Relaxed structures from a DFT study of ClF3 adsorbed on Si(100)-(2×1), with one F on each dimer atom

They can include metastable forms and reference structures, such as a clean host or a free molecule. Learned potentials proposed many of the starting structures, and made any amorphous part.

A slab (ClF11H16Si56), relaxed in r2SCAN+rVV10 with the first 32 atoms held:
84
Lattice="10.8715 0 0 0 10.8715 0 0 0 31" pbc="T T F"
H 0.805 0.805 5.004
H 6.24 0.804 5
H 1.912 1.912 5.004
H 7.35 1.914 5
H 3.523 3.523 5.004
H 8.957 3.522 5
H 4.63 4.63 5.004
H 10.068 4.632 5
H 0.804 6.24 5
H 6.241 6.241 5.004
H 7.348 7.348 5.004
H 1.914 7.35 5
H 3.522 8.957 5
H 8.959 8.959 5.004
H 4.632 10.068 5
H 10.066 10.066 5.004
Si 0 0 5.927
Si 5.436 0 5.927
Si 2.718 2.718 5.927
Si 8.154 2.718 5.927
Si 0 5.436 5.927
Si 5.436 5.436 5.927
Si 2.718 8.154 5.927
Si 8.154 8.154 5.927
Si 4.077 1.359 7.286
Si 9.513 1.359 7.286
Si 1.359 4.077 7.286
Si 6.795 4.077 7.286
Si 4.077 6.795 7.286
Si 9.513 6.795 7.286
Si 1.359 9.513 7.286
Si 6.795 9.513 7.286
Si 8.136 0.018 8.643
Si 5.456 2.698 8.641
Si 10.853 2.739 8.643
Si 8.175 5.417 8.643
Si 2.695 5.457 8.643
Si 0.018 8.135 8.644
Si 5.417 8.173 8.642
Si 2.737 10.853 8.642
Si 1.359 1.36 9.931
Si 4.073 4.074 9.926
Si 6.799 6.798 9.93
Si 9.51 9.51 9.937
Si 6.797 1.36 10.065
Si 9.521 4.084 10.07
Si 1.352 6.792 10.07
Si 4.075 9.511 10.065
Si 5.434 5.435 11.245
Si 10.87 0.003 11.26
Si 2.713 2.722 11.259
Si 8.162 8.143 11.27
Si 8.161 2.72 11.451
Si 10.87 5.441 11.479
Si 2.71 8.154 11.455
Si 5.436 10.87 11.452
Si 9.571 1.313 12.73
Si 4.021 1.408 12.716
Si 1.415 4.024 12.742
Si 6.745 4.135 12.708
Si 4.133 6.744 12.714
Si 6.85 9.46 12.721
Si 1.3 9.567 12.729
Si 9.46 6.848 12.763
Si 2.218 0.5 13.927
Si 0.51 2.215 13.938
Si 4.953 3.206 13.908
Si 3.252 4.917 13.901
Si 7.632 5.938 13.932
Si 5.932 7.657 13.92
Si 10.36 8.672 13.941
Si 8.649 10.381 13.926
F 0.092 5.541 14.95
F 2.611 0.111 15.432
F 5.332 2.831 15.419
F 5.532 8.039 15.425
F 8.257 10.77 15.43
F 0.139 2.58 15.456
F 2.943 5.287 15.45
F 7.927 5.531 15.452
F 10.743 8.354 15.468
Cl 0.681 5.624 16.654
F 10.033 5.875 17.093
F 1.157 5.709 18.27

A slab (ClF11H16Si56), relaxed in r2SCAN+rVV10 with the first 32 atoms held:
84
Lattice="10.8715 0 0 0 10.8715 0 0 0 31" pbc="T T F"
H 0.805 0.805 5.004
H 6.24 0.804 5
H 1.912 1.912 5.004
H 7.35 1.914 5
H 3.523 3.523 5.004
H 8.957 3.522 5
H 4.63 4.63 5.004
H 10.068 4.632 5
H 0.804 6.24 5
H 6.241 6.241 5.004
H 7.348 7.348 5.004
H 1.914 7.35 5
H 3.522 8.957 5
H 8.959 8.959 5.004
H 4.632 10.068 5
H 10.066 10.066 5.004
Si 0 0 5.927
Si 5.436 0 5.927
Si 2.718 2.718 5.927
Si 8.154 2.718 5.927
Si 0 5.436 5.927
Si 5.436 5.436 5.927
Si 2.718 8.154 5.927
Si 8.154 8.154 5.927
Si 4.077 1.359 7.286
Si 9.513 1.359 7.286
Si 1.359 4.077 7.286
Si 6.795 4.077 7.286
Si 4.077 6.795 7.286
Si 9.513 6.795 7.286
Si 1.359 9.513 7.286
Si 6.795 9.513 7.286
Si 8.134 0.02 8.641
Si 5.453 2.7 8.643
Si 10.852 2.739 8.643
Si 8.175 5.417 8.643
Si 2.699 5.454 8.644
Si 0.021 8.131 8.643
Si 5.417 8.172 8.642
Si 2.737 10.853 8.642
Si 1.362 1.364 9.931
Si 4.074 4.075 9.937
Si 6.795 6.795 9.931
Si 9.51 9.508 9.926
Si 6.795 1.362 10.065
Si 9.52 4.085 10.07
Si 1.356 6.788 10.07
Si 4.075 9.511 10.065
Si 0 10.87 11.246
Si 2.708 2.726 11.27
Si 5.439 5.434 11.259
Si 8.158 8.148 11.259
Si 5.434 0.001 11.452
Si 8.156 2.726 11.451
Si 0.005 5.435 11.479
Si 2.719 8.146 11.455
Si 9.57 1.31 12.708
Si 4.025 1.414 12.721
Si 6.749 4.136 12.73
Si 4.132 6.735 12.728
Si 9.46 6.851 12.742
Si 6.844 9.457 12.716
Si 1.308 9.568 12.714
Si 1.412 4.024 12.764
Si 2.221 0.497 13.92
Si 0.502 2.196 13.932
Si 4.945 3.214 13.926
Si 3.237 4.925 13.94
Si 7.651 5.946 13.938
Si 5.936 7.654 13.927
Si 10.353 8.688 13.902
Si 8.642 10.389 13.908
F 0.107 5.53 14.949
F 2.603 0.097 15.425
F 5.334 2.821 15.431
F 5.546 8.047 15.431
F 8.267 10.767 15.419
F 0.095 2.491 15.452
F 2.921 5.308 15.468
F 8.017 5.575 15.456
F 10.722 8.379 15.451
Cl 0.199 6.116 16.653
F 0.456 4.596 17.088
F 0.295 6.589 18.27

A slab (ClF11H16Si56), relaxed in r2SCAN+rVV10 with the first 32 atoms held:
84
Lattice="10.8715 0 0 0 10.8715 0 0 0 31" pbc="T T F"
H 0.805 0.805 5.004
H 6.24 0.804 5
H 1.912 1.912 5.004
H 7.35 1.914 5
H 3.523 3.523 5.004
H 8.957 3.522 5
H 4.63 4.63 5.004
H 10.068 4.632 5
H 0.804 6.24 5
H 6.241 6.241 5.004
H 7.348 7.348 5.004
H 1.914 7.35 5
H 3.522 8.957 5
H 8.959 8.959 5.004
H 4.632 10.068 5
H 10.066 10.066 5.004
Si 0 0 5.927
Si 5.436 0 5.927
Si 2.718 2.718 5.927
Si 8.154 2.718 5.927
Si 0 5.436 5.927
Si 5.436 5.436 5.927
Si 2.718 8.154 5.927
Si 8.154 8.154 5.927
Si 4.077 1.359 7.286
Si 9.513 1.359 7.286
Si 1.359 4.077 7.286
Si 6.795 4.077 7.286
Si 4.077 6.795 7.286
Si 9.513 6.795 7.286
Si 1.359 9.513 7.286
Si 6.795 9.513 7.286
Si 8.13 0.021 8.642
Si 5.452 2.699 8.644
Si 10.856 2.737 8.643
Si 8.177 5.416 8.642
Si 2.699 5.452 8.644
Si 0.02 8.131 8.642
Si 5.415 8.178 8.642
Si 2.737 10.855 8.644
Si 1.364 1.363 9.938
Si 4.072 4.072 9.938
Si 6.797 6.798 9.923
Si 9.51 9.511 9.923
Si 6.788 1.359 10.07
Si 9.518 4.077 10.067
Si 1.359 6.79 10.068
Si 4.078 9.52 10.069
Si 5.439 5.439 11.245
Si 10.867 10.869 11.246
Si 2.72 2.715 11.284
Si 8.153 8.155 11.254
Si 8.155 2.717 11.449
Si 2.716 8.156 11.45
Si 5.427 0.009 11.474
Si 0.007 5.429 11.467
Si 9.566 1.301 12.713
Si 6.744 4.136 12.708
Si 4.138 6.748 12.71
Si 9.459 6.85 12.721
Si 6.85 9.459 12.725
Si 1.3 9.569 12.71
Si 4.018 1.415 12.771
Si 1.413 4.018 12.758
Si 0.486 2.199 13.945
Si 4.955 3.238 13.942
Si 3.242 4.946 13.923
Si 7.652 5.936 13.918
Si 5.942 7.649 13.922
Si 10.371 8.657 13.918
Si 8.66 10.369 13.921
Si 2.197 0.483 13.952
F 10.855 2.577 15.424
F 5.44 2.904 15.433
F 2.885 5.435 15.427
F 8.037 5.545 15.425
F 5.549 8.025 15.431
F 10.765 8.267 15.424
F 8.278 10.759 15.429
F 2.557 10.853 15.43
F 2.69 2.748 15.667
Cl 2.36 3.515 17.266
F 2.055 2.033 17.803
F 2.034 4.125 18.797

A slab (ClF11H16Si56), relaxed in r2SCAN+rVV10 with the first 32 atoms held:
84
Lattice="10.8715 0 0 0 10.8715 0 0 0 31" pbc="T T F"
H 0.805 0.805 5.004
H 6.24 0.804 5
H 1.912 1.912 5.004
H 7.35 1.914 5
H 3.523 3.523 5.004
H 8.957 3.522 5
H 4.63 4.63 5.004
H 10.068 4.632 5
H 0.804 6.24 5
H 6.241 6.241 5.004
H 7.348 7.348 5.004
H 1.914 7.35 5
H 3.522 8.957 5
H 8.959 8.959 5.004
H 4.632 10.068 5
H 10.066 10.066 5.004
Si 0 0 5.927
Si 5.436 0 5.927
Si 2.718 2.718 5.927
Si 8.154 2.718 5.927
Si 0 5.436 5.927
Si 5.436 5.436 5.927
Si 2.718 8.154 5.927
Si 8.154 8.154 5.927
Si 4.077 1.359 7.286
Si 9.513 1.359 7.286
Si 1.359 4.077 7.286
Si 6.795 4.077 7.286
Si 4.077 6.795 7.286
Si 9.513 6.795 7.286
Si 1.359 9.513 7.286
Si 6.795 9.513 7.286
Si 8.133 0.025 8.645
Si 5.463 2.696 8.647
Si 10.863 2.716 8.645
Si 8.177 5.41 8.613
Si 2.698 5.457 8.645
Si 0.02 8.145 8.644
Si 5.418 8.175 8.633
Si 2.718 10.863 8.669
Si 4.065 4.058 9.925
Si 6.77 6.749 9.889
Si 9.493 9.507 9.938
Si 1.296 1.321 10.007
Si 9.53 4.091 10.018
Si 6.826 1.38 10.084
Si 1.367 6.817 10.065
Si 4.112 9.534 10.065
Si 8.147 8.082 11.19
Si 2.715 2.697 11.262
Si 5.418 5.428 11.252
Si 8.185 2.791 11.441
Si 0.004 5.429 11.421
Si 2.735 8.196 11.439
Si 10.766 10.833 11.383
Si 5.482 0.013 11.483
Si 4.05 1.427 12.735
Si 1.48 4.093 12.696
Si 6.737 4.156 12.726
Si 4.131 6.765 12.702
Si 9.431 6.803 12.685
Si 6.842 9.327 12.656
Si 9.608 1.477 12.795
Si 1.335 9.587 12.755
F 8.079 9.903 13.566
Si 2.251 0.538 13.948
Si 0.619 2.326 13.918
Si 4.93 3.254 13.924
Si 3.259 4.974 13.918
Si 5.909 7.625 13.947
Si 7.638 5.941 13.956
Si 0.042 8.068 13.986
F 6.747 0.972 14.441
F 1.072 6.997 14.583
Si 8.282 1.32 14.724
F 8.216 2.867 15.105
F 10.199 8.725 15.236
F 0.243 2.698 15.433
F 5.508 8.061 15.434
F 2.612 0.149 15.458
F 5.23 2.959 15.468
F 2.944 5.276 15.455
F 8.057 5.619 15.463
Cl 8.895 0.324 16.355
